Relaxed structures: P4/nmm Bi2OS2(001) on Pnma BaH2(100)

2 cells of Bi2OS2(001) on 1 of BaH2(100), with [100] along [010]; the film is strained by +4.5% and −0.9% in the plane and −1.2% along its normal. The learned potential PET-MAD placed the film on the substrate, for up to three pairs of terminations. DFT then relaxed up to 6 Å on each side of the interface, with the rest of the substrate held and the rest of the film rigid, and the same atoms of each slab alone.

The interface (12 Ba, 16 Bi, 24 H, 8 O and 16 S atoms), relaxed in r2SCAN+rVV10:
76
Lattice="4.1273 0 0 0 7.8268 0 0 0 60.48" pbc="T T F"
H 3.101 5.334 7.407
H 3.101 0.617 7.746
Ba 1.039 6.835 8.339
Ba 3.099 3.038 8.679
H 1.033 4.38 9.325
H 1.034 1.414 9.983
H 3.096 6.381 10.46
H 3.097 3.36 11.262
Ba 1.035 4.818 11.895
Ba 3.097 0.873 11.977
H 1.032 7.278 12.656
H 1.032 2.487 13.44
H 3.095 5.339 13.837
H 3.095 0.549 14.62
Ba 1.032 6.934 15.257
Ba 3.095 3.02 15.393
H 1.032 4.462 16.029
H 1.032 1.426 16.813
H 3.095 6.401 17.21
H 3.095 3.365 17.994
Ba 1.032 4.806 18.63
Ba 3.095 0.893 18.766
H 1.032 7.278 19.403
H 1.032 2.487 20.186
H 3.095 5.339 20.583
H 3.095 0.549 21.367
Ba 1.032 6.946 22.006
Ba 3.098 3.025 22.125
H 1.033 4.479 22.771
H 1.03 1.423 23.562
H 3.098 6.42 24.032
H 3.105 3.424 24.697
Ba 1.044 4.798 25.378
Ba 3.091 0.96 25.546
H 1.019 7.245 26.35
H 1.022 2.412 26.54
S 3.189 4.871 28.181
S 3.146 0.951 28.747
Bi 0.948 2.874 28.896
Bi 0.941 6.819 28.885
S 0.927 6.722 31.407
S 0.925 2.88 31.451
Bi 2.988 0.889 32.771
Bi 2.988 4.803 32.771
O 0.931 0.89 33.983
O 2.992 2.846 34.025
O 0.931 4.804 33.983
O 2.992 6.76 34.025
Bi 0.926 2.847 35.237
Bi 0.926 6.76 35.237
S 2.995 0.889 36.562
S 2.995 4.802 36.562
Bi 3 0.887 39.063
Bi 3 4.801 39.063
S 0.923 2.847 39.373
S 0.923 6.761 39.373
S 2.983 0.892 42.388
S 2.983 4.806 42.388
Bi 0.933 2.847 42.697
Bi 0.933 6.76 42.697
S 0.932 2.847 45.197
S 0.932 6.761 45.197
Bi 2.988 0.889 46.523
Bi 2.988 4.803 46.523
O 0.931 0.89 47.735
O 0.931 4.804 47.735
O 2.992 2.846 47.777
O 2.992 6.76 47.777
Bi 0.926 2.847 48.989
Bi 0.926 6.76 48.989
S 2.995 0.892 50.287
S 2.995 4.805 50.287
Bi 2.997 0.887 52.764
Bi 2.997 4.8 52.764
S 0.909 2.853 53.037
S 0.909 6.767 53.037

The strained slab of P4/nmm Bi2OS2(001) alone (16 Bi, 8 O and 16 S atoms), relaxed in r2SCAN+rVV10:
40
Lattice="4.1273 0 0 0 7.8268 0 0 0 38.4" pbc="T T F"
S 3.19 0.923 7.025
S 3.189 4.837 7.024
Bi 0.879 2.883 7.318
Bi 0.879 6.796 7.319
S 0.964 2.877 9.8
S 0.964 6.791 9.801
Bi 3.021 0.919 11.11
Bi 3.021 4.833 11.11
O 0.964 0.92 12.322
O 0.964 4.834 12.322
O 3.025 2.877 12.364
O 3.025 6.79 12.364
Bi 0.96 2.877 13.576
Bi 0.96 6.79 13.576
S 3.029 0.919 14.901
S 3.029 4.832 14.901
Bi 3.034 0.917 17.402
Bi 3.034 4.831 17.402
S 0.956 2.877 17.712
S 0.956 6.791 17.712
S 3.017 0.922 20.726
S 3.017 4.836 20.726
Bi 0.967 2.877 21.035
Bi 0.967 6.79 21.035
S 0.965 2.877 23.535
S 0.965 6.791 23.535
Bi 3.021 0.919 24.861
Bi 3.021 4.833 24.861
O 0.964 0.92 26.073
O 3.025 2.877 26.115
O 0.964 4.834 26.073
O 3.025 6.79 26.115
Bi 0.96 2.877 27.327
Bi 0.96 6.79 27.327
S 3.028 0.922 28.626
S 3.028 4.835 28.626
Bi 3.03 0.917 31.103
Bi 3.03 4.83 31.103
S 0.942 2.884 31.376
S 0.942 6.797 31.376
